Relaxed structures: MgInAlTe4

In MgInAlTe4, one In atom in 5 was replaced by Hf or Pb. All runs used one cell of 35 atoms, in which the atoms and the lattice relaxed.

MgInAlTe4 (I-4), relaxed in PBEsol (VASP):
{"group": "I-4", "cell": {"a": 6.143, "c": 12.22}, "sites": [["Al", "2b", 0, 0, 0.5], ["In", "2d", 0, 0.5, 0.75], ["Mg", "2a", 0, 0, 0], ["Te", "8g", 0.2096, 0.2656, 0.3676]]}

Hf substituting for In in MgInAlTe4 (I-4), 1 in 5, spin-polarized, relaxed in r2SCAN (VASP):
{"group": "I-4", "cell": {"a": 13.93, "c": 12.413}, "sites": [["Al", "2c", 0, 0.5, 0.25], ["Al", "8g", 0.1007, 0.2026, 0.7474], ["Hf", "2a", 0, 0, 0], ["In", "8g", 0.0997, 0.6985, 0.4989], ["Mg", "2d", 0, 0.5, 0.75], ["Mg", "8g", 0.102, 0.2003, 0.2524], ["Te", "8g", 0.0381, 0.8579, 0.6195], ["Te", "8g", 0.0397, 0.3385, 0.8785], ["Te", "8g", 0.0595, 0.8462, 0.1255], ["Te", "8g", 0.061, 0.3626, 0.3792], ["Te", "8g", 0.2388, 0.7397, 0.8809]]}

Hf substituting for In in MgInAlTe4 (I-4), 1 in 5, spin-polarized, relaxed in PBEsol (VASP):
{"group": "I-4", "cell": {"a": 13.71, "c": 12.293}, "sites": [["Al", "2c", 0, 0.5, 0.25], ["Al", "8g", 0.0998, 0.2039, 0.7475], ["Hf", "2a", 0, 0, 0], ["In", "8g", 0.0996, 0.6989, 0.4987], ["Mg", "2d", 0, 0.5, 0.75], ["Mg", "8g", 0.1028, 0.1996, 0.2521], ["Te", "8g", 0.0343, 0.3374, 0.883], ["Te", "8g", 0.0362, 0.8633, 0.6159], ["Te", "8g", 0.061, 0.8427, 0.1213], ["Te", "8g", 0.0657, 0.3636, 0.3819], ["Te", "8g", 0.2335, 0.7377, 0.8845]]}

Pb substituting for In in MgInAlTe4 (I-4), 1 in 5, relaxed in r2SCAN (VASP):
{"group": "I-4", "cell": {"a": 13.925, "c": 12.471}, "sites": [["Al", "2c", 0, 0.5, 0.25], ["Al", "8g", 0.103, 0.2022, 0.745], ["In", "8g", 0.1009, 0.6984, 0.5002], ["Mg", "2d", 0, 0.5, 0.75], ["Mg", "8g", 0.1007, 0.2006, 0.2543], ["Pb", "2a", 0, 0, 0], ["Te", "8g", 0.0374, 0.8585, 0.6196], ["Te", "8g", 0.0404, 0.3372, 0.8761], ["Te", "8g", 0.0601, 0.3634, 0.3808], ["Te", "8g", 0.0651, 0.8304, 0.1315], ["Te", "8g", 0.2368, 0.7416, 0.882]]}

Pb substituting for In in MgInAlTe4 (I-4), 1 in 5, relaxed in PBEsol (VASP):
{"group": "I-4", "cell": {"a": 13.699, "c": 12.335}, "sites": [["Al", "2c", 0, 0.5, 0.25], ["Al", "8g", 0.1031, 0.202, 0.7458], ["In", "8g", 0.1003, 0.6988, 0.5002], ["Mg", "2d", 0, 0.5, 0.75], ["Mg", "8g", 0.1009, 0.2006, 0.2535], ["Pb", "2a", 0, 0, 0], ["Te", "8g", 0.0356, 0.3357, 0.88], ["Te", "8g", 0.0357, 0.8639, 0.6167], ["Te", "8g", 0.0658, 0.3649, 0.3841], ["Te", "8g", 0.0666, 0.8249, 0.1265], ["Te", "8g", 0.2324, 0.7396, 0.8856]]}
